Relaxed structures: P4/nmm WO3(001) on F-43m GaP(100)

1 cell of WO3(001) on 2 of GaP(100), with [010] along [001]; the film is strained by +2.5% and +2.5% in the plane and −3.5% along its normal. The learned potential PET-MAD placed the film on the substrate, for up to three pairs of terminations. DFT then relaxed up to 6 Å on each side of the interface, with the rest of the substrate held and the rest of the film rigid, and the same atoms of each slab alone.

The strained slab of P4/nmm WO3(001) alone (36 O and 12 W atoms), relaxed in r2SCAN+rVV10:
48
Lattice="3.8427 3.8427 0 -3.8427 3.8427 0 0 0 38.4" pbc="T T F"
O 0.107 5.473 7.686
W 0.24 5.339 9.362
O 0.119 3.485 9.533
O 2.095 5.46 9.534
O -1.839 5.465 9.601
O 0.115 7.418 9.602
W 0.216 1.521 9.914
O 0.147 1.591 11.645
O 0.143 5.436 11.597
W 0.145 5.43 13.37
O 0.156 3.51 13.58
O -1.774 5.421 13.58
O 2.069 5.438 13.58
O 0.14 7.351 13.58
W 0.147 1.587 13.716
O 0.147 5.433 15.433
O 0.148 1.59 15.507
W 0.146 5.43 17.221
O 0.156 3.51 17.362
O -1.774 5.421 17.362
O 2.069 5.438 17.361
O 0.14 7.351 17.362
W 0.147 1.587 17.497
O 0.147 5.433 19.214
O 0.148 1.59 19.288
W 0.146 5.43 21.002
O 0.156 3.51 21.143
O -1.774 5.421 21.143
O 2.069 5.438 21.143
O 0.14 7.351 21.143
W 0.147 1.587 21.279
O 0.147 5.433 22.996
O 0.148 1.59 23.07
W 0.146 5.43 24.784
O 0.156 3.51 24.925
O -1.774 5.421 24.925
O 2.069 5.438 24.924
O 0.14 7.351 24.925
W 0.147 1.587 25.06
O 0.154 5.435 26.833
O 0.149 1.595 26.86
W 0.245 5.523 28.557
O 0.149 3.56 28.939
O -1.723 5.432 28.937
O 2.025 5.427 28.865
O 0.144 7.307 28.862
W 0.271 1.707 29.082
O 0.12 1.56 30.76

The interface (14 Ga, 36 O, 14 P and 12 W atoms), relaxed in r2SCAN+rVV10:
76
Lattice="3.8427 3.8427 0 -3.8427 3.8427 0 0 0 56" pbc="T T F"
Ga 1.922 1.923 7.112
P -1.916 3.591 7.243
P 1.925 4.096 7.243
Ga -3.838 3.842 8.69
Ga 0.003 3.841 8.691
P 0.007 1.92 10.075
P -0.002 5.763 10.073
Ga -1.92 1.922 11.422
Ga -1.917 5.763 11.429
P -1.921 3.843 12.783
P 1.921 3.843 12.783
Ga 0 0 14.141
Ga 0 3.843 14.141
P 0 1.921 15.5
P 0 5.764 15.5
Ga -1.921 1.921 16.858
Ga 1.921 1.921 16.858
P -1.921 3.843 18.217
P 1.921 3.843 18.217
Ga 0 0.017 19.598
Ga 0 3.851 19.586
P 0 1.946 20.946
P -0.002 5.769 20.939
Ga -1.932 1.939 22.34
Ga 1.93 1.937 22.345
P -2.144 3.872 23.734
P 2.142 3.877 23.728
Ga -0.002 3.602 24.417
O 0.066 2.461 25.891
O 0.143 0.467 27.674
W 0.282 2.291 27.663
O 2.114 2.433 27.658
O 0.153 4.405 27.672
O -1.804 2.455 27.759
W 0.259 6.174 28.006
O 0.168 2.449 29.623
O 0.144 6.245 29.73
W 0.154 2.443 31.506
O 0.165 0.518 31.636
O -1.765 2.429 31.637
O 2.077 2.446 31.636
O 0.148 4.359 31.637
W 0.155 6.281 31.772
O 0.155 2.441 33.489
O 0.157 6.284 33.563
W 0.155 2.438 35.277
O 0.165 0.518 35.418
O -1.765 2.429 35.418
O 2.077 2.446 35.418
O 0.148 4.359 35.418
W 0.155 6.281 35.554
O 0.155 2.441 37.271
O 0.157 6.284 37.344
W 0.155 2.438 39.059
O 0.165 0.518 39.2
O -1.765 2.429 39.2
O 2.077 2.446 39.199
O 0.148 4.359 39.2
W 0.155 6.281 39.335
O 0.155 2.441 41.053
O 0.157 6.284 41.126
W 0.155 2.438 42.84
O 0.165 0.518 42.981
O -1.765 2.429 42.981
O 2.077 2.446 42.981
O 0.148 4.359 42.981
W 0.155 6.281 43.117
O 0.162 2.443 44.889
O 0.157 6.289 44.917
W 0.254 2.531 46.614
O 2.034 2.436 46.922
O 0.153 4.315 46.919
O 0.158 0.568 46.995
O -1.714 2.44 46.993
W 0.28 6.4 47.138
O 0.128 6.254 48.816
